Relaxed surfaces of Ag2MnGeS4 (I-4)

Miller indices refer to the conventional cell with roughly a = 5.8 Å, c = 10.6 Å. A slab's termination, or an adsorbate's site, needn't be the most stable one. Unless it was free, the lattice is the bulk crystal's, which may come from another functional.

A (101) slab (12 Ag, 6 Ge, 6 Mn and 24 S atoms), relaxed in r2SCAN with the first 20 atoms held:
48
Lattice="5.7347 0 0 0 12.1772 0 0 0 28.74" pbc="T T F"
Ag 0 5.757 11.422
Ag 2.867 11.846 11.422
S 1.522 3.85 12.259
S 4.39 9.939 12.259
Mn 0 2.038 12.687
Mn 2.867 8.126 12.687
S 1.231 0.088 13.372
S 4.098 6.177 13.372
Ge 2.867 4.407 13.952
Ge 0 10.495 13.952
S 4.212 2.691 14.431
S 1.345 8.779 14.431
Ag 2.867 0.687 15.216
Ag 0 6.776 15.216
S 1.636 4.91 15.745
S 4.504 10.998 15.745
Ag 0 3.056 16.481
Ag 2.867 9.145 16.481
S 1.522 1.149 17.318
S 4.39 7.238 17.318
S 4.336 0.316 7.281
S 1.468 6.405 7.281
S 1.193 2.575 8.128
S 4.06 8.663 8.128
Mn 0.251 4.721 8.31
Mn 3.119 10.809 8.31
Ge 5.65 0.934 8.879
Ge 2.783 7.023 8.879
S 4.075 5.283 9.571
S 1.207 11.372 9.571
Ag 2.669 3.207 9.989
Ag 5.537 9.296 9.989
S 4.48 1.543 10.741
S 1.612 7.631 10.741
Mn 2.884 5.406 17.685
Mn 0.017 11.494 17.685
S 4.086 3.447 18.443
S 1.218 9.536 18.443
Ge 2.846 1.673 19.033
Ge 5.714 7.762 19.033
S 1.238 5.92 19.429
S 4.105 12.009 19.429
Ag 0.286 3.624 19.925
Ag 3.154 9.713 19.925
Ag 0.129 0.827 20.625
Ag 2.996 6.915 20.625
S 2.003 2.201 21.03
S 4.871 8.29 21.03

A (110) slab (12 Ag, 6 Ge, 6 Mn and 24 S atoms), relaxed in r2SCAN:
48
Lattice="8.1101 0 0 0 10.7423 0 0 0 26.977" pbc="T T F"
S 2.136 1.221 7.116
S 5.954 1.431 7.667
Ag 0.079 0.397 7.992
Mn 3.907 0.547 8.172
Ag 1.927 2.573 9.243
S 7.914 4.023 9.196
S 3.735 9.263 9.167
Ge 1.804 7.855 9.314
Ge 6.12 2.806 9.447
S 4.223 3.962 9.477
S 0.021 9.306 9.661
Ag 5.837 8.367 10.069
S 6.154 1.389 11.248
Ag 0.149 5.231 11.322
S 2.122 6.825 11.322
Ag 4.118 10.604 11.333
Mn 4.006 5.293 11.421
S 1.966 1.328 11.579
Mn 8.06 10.734 11.562
S 6.042 6.578 11.793
Ge 2.042 2.585 13.425
Ag 6.08 2.677 13.427
S 3.831 3.938 13.44
S 0.229 3.911 13.521
Ag 2.031 8.049 13.546
Ge 6.068 7.956 13.55
S 4.279 9.31 13.535
S 7.881 9.282 13.454
S 2.068 1.207 15.182
Mn 0.049 5.364 15.413
S 6.143 6.7 15.396
Ag 3.99 5.234 15.641
Mn 4.104 10.664 15.555
S 5.988 1.454 15.652
S 1.955 6.761 15.726
Ag 7.961 10.602 15.653
Ag 2.273 2.997 16.905
S 8.089 3.935 17.314
Ge 1.989 8.178 17.528
S 3.887 9.334 17.5
Ge 6.306 2.483 17.66
Ag 6.182 7.943 17.734
S 4.375 3.892 17.806
S 0.195 9.395 17.779
Mn 4.201 5.916 18.804
Ag 8.028 5.77 18.982
S 2.153 6.802 19.306
S 5.971 6.591 19.862

A (101) slab (12 Ag, 6 Ge, 6 Mn and 24 S atoms), relaxed in r2SCAN with the first 22 atoms held:
48
Lattice="5.7347 0 0 0 12.1772 0 0 0 29.5769" pbc="T T F"
S 4.504 4.222 11.523
S 1.636 10.311 11.523
Ag 2.867 2.369 12.259
Ag 0 8.458 12.259
S 4.39 0.462 13.096
S 1.522 6.551 13.096
Mn 0 4.738 13.524
Mn 2.867 10.827 13.524
S 1.231 2.789 14.209
S 4.098 8.877 14.209
Ge 0 1.019 14.788
Ge 2.867 7.107 14.788
S 4.212 5.391 15.268
S 1.345 11.48 15.268
Ag 2.867 3.388 16.053
Ag 0 9.477 16.053
S 4.504 1.522 16.582
S 1.636 7.61 16.582
Ag 0 5.757 17.318
Ag 2.867 11.846 17.318
S 1.522 3.85 18.155
S 4.39 9.939 18.155
S 4.494 3.133 8.001
S 1.799 8.969 7.99
Ag 0.119 10.589 8.261
S 1.364 5.314 8.961
S 3.88 11.623 8.992
Mn 0.455 7.427 9.243
Mn 3.252 1.754 9.334
Ge 5.722 3.737 9.692
Ge 2.897 9.754 9.78
S 1.196 1.936 10.349
S 4.188 8.005 10.311
Ag 5.569 12.036 10.941
Ag 2.711 5.949 10.973
Mn 5.708 2.107 18.643
Mn 2.831 8.166 18.65
S 1.226 0.111 19.204
S 4.012 6.181 19.151
Ge 5.732 10.527 19.876
Ge 2.822 4.389 19.959
S 1.14 8.638 20.308
S 4.296 2.781 20.392
Ag 3.224 0.559 20.599
Ag 0.122 6.071 20.688
Ag 2.915 9.77 21.378
S 1.854 4.892 21.794
S 4.792 11.135 21.772

A (123) slab (20 Ag, 10 Ge, 10 Mn and 40 S atoms), relaxed in r2SCAN with the first 32 atoms held:
80
Lattice="12.8232 0 0 -2.5646 13.2134 0 0 0 24.5419" pbc="T T F"
Ag 10.259 4.48 10.328
Ag 8.976 11.087 10.328
S 8.324 2.842 10.44
S 7.041 9.449 10.44
Ag 0 1.55 10.849
Ag -1.282 8.157 10.849
S 10.679 0.136 11.087
S 9.396 6.743 11.087
Mn 1.282 5.227 11.37
Mn 0 11.833 11.37
S -0.63 3.846 11.842
S -1.912 10.453 11.842
Ge 3.847 2.297 11.891
Ge 2.565 8.903 11.891
S 2.144 0.869 12.111
S 0.862 7.476 12.111
Ag 5.129 5.973 12.413
Ag 3.847 12.58 12.413
S 3.194 4.335 12.525
S 1.912 10.942 12.525
Ag 7.694 3.043 12.934
Ag 6.412 9.65 12.934
S 5.55 1.629 13.172
S 4.267 8.236 13.172
Mn 10.259 0.113 13.455
Mn 8.976 6.72 13.455
S 7.064 5.339 13.927
S 5.782 11.946 13.927
Ge 11.541 3.79 13.976
Ge 10.259 10.397 13.976
S 9.838 2.363 14.196
S 8.556 8.969 14.196
Ge -0.018 5.75 7.421
Ge -1.3 12.356 7.421
S 9.472 0.801 7.638
S 8.189 7.408 7.638
Mn 11.325 2.211 7.841
Mn 10.042 8.818 7.841
S 10.98 4.484 7.886
S 9.697 11.09 7.886
S 0.537 1.165 8.307
S -0.745 7.772 8.307
Ag 2.063 2.909 8.853
Ag 0.781 9.516 8.853
S 1.649 5.281 9.041
S 0.366 11.888 9.041
Ag 3.672 6.586 9.372
Ag 2.39 13.193 9.372
Ge 9.004 0.795 9.735
S 4.404 2.406 9.713
Ge 7.721 7.402 9.735
S 3.121 9.013 9.713
Mn 6.305 3.744 9.898
Mn 5.023 10.351 9.898
S 5.958 6.021 9.995
S 4.676 12.628 9.995
S 11.058 5.943 14.457
S 9.775 12.55 14.457
Ag 1.674 1.293 14.686
Ag 0.392 7.9 14.686
Ag 2.408 4.333 15.035
Ag 1.125 10.94 15.035
S 0.225 3.134 15.424
S -1.057 9.741 15.424
Mn 4.973 1.586 15.522
Mn 3.691 8.192 15.522
S 3.436 0.073 15.808
S 2.154 6.68 15.808
Ge 6.205 5.271 16.048
Ge 4.923 11.877 16.048
Ag 8.301 2.617 16.161
S 4.589 3.77 16.249
Ag 9.577 5.426 16.229
Ag 7.018 9.224 16.161
S 3.307 10.377 16.249
Ag 8.295 12.033 16.229
S 6.761 0.7 16.687
S 5.478 7.307 16.687
S 7.75 4.684 17.52
S 6.468 11.291 17.52

A (213) slab (20 Ag, 10 Ge, 10 Mn and 40 S atoms, net moment 1.1 μB), relaxed in r2SCAN with the first 30 atoms held:
80
Lattice="12.8232 0 0 2.5646 13.2134 0 0 0 24.9387" pbc="T T F"
S 11.041 3.703 10.532
S 12.324 10.31 10.532
Ag 8.976 5.113 10.962
Ag 10.259 11.72 10.962
S 13.634 6.54 11.37
S 14.917 13.147 11.37
Ag 10.259 1.437 11.484
Ag 11.541 8.043 11.484
S 1.782 2.758 11.851
S 3.064 9.365 11.851
Mn 12.823 4.367 12.005
Mn 14.105 10.973 12.005
S 4.318 5.959 12.182
S 5.601 12.565 12.182
Ge 1.282 0.69 12.526
Ge 2.565 7.297 12.526
S 5.912 2.21 12.617
S 7.194 8.816 12.617
Ag 3.847 3.62 13.047
Ag 5.129 10.227 13.047
S 8.505 5.047 13.455
S 9.787 11.654 13.455
Ag 6.412 6.55 13.569
Ag 7.694 13.157 13.569
S 9.476 1.265 13.936
S 10.758 7.872 13.936
Mn 7.694 2.873 14.09
Mn 8.976 9.48 14.09
S 12.012 4.465 14.267
S 13.294 11.072 14.267
S 11.508 9.654 7.062
S 10.061 3.097 7.171
S 12.255 5.893 7.693
S 13.528 12.548 7.759
S 0.733 2.606 7.995
S 2.068 9.199 8.022
Ag 9.685 10.559 8.267
S 4.732 11.933 8.296
Mn 9.69 1.196 8.404
Ge 11.746 3.812 8.366
Mn 10.996 7.717 8.364
Ge 13.137 10.454 8.406
S 3.43 5.399 8.47
Ag 0.307 0.264 8.652
Ag 1.473 6.891 8.772
S 4.593 1.463 9.216
S 5.876 8.012 9.23
Ag 2.711 3.257 9.356
Ag 4.027 9.886 9.412
S 6.86 4.275 9.744
Mn 6.196 12.583 9.841
Mn 5.089 5.836 9.867
S 7.998 10.91 9.894
S 8.091 0.852 10.103
S 9.401 7.465 10.087
Ge 6.314 2.23 10.397
Ge 7.575 8.753 10.42
Ag 11.632 2.087 14.624
Ag 12.905 8.685 14.635
S 0.865 0.731 14.74
S 2.124 7.314 14.735
Ge 11.539 12.421 14.666
Ge 10.239 5.798 14.754
Ag 1.471 4.891 15.064
Ag 2.735 11.538 15.068
Mn 3.07 1.244 15.437
Mn 4.299 7.906 15.431
S 3.433 3.513 15.594
S 4.658 10.163 15.601
S 5.76 6.257 16.119
S 7.036 12.791 16.084
S 8.013 9.369 16.303
S 7.108 2.995 16.368
Ag 6.639 0.584 16.614
Ag 8.047 6.911 16.745
Ge 5.26 4.154 16.85
S 10.099 5.68 16.877
Ag 9.823 10.755 16.865
S 11.391 12.516 16.857
Ge 6.323 10.789 17.168
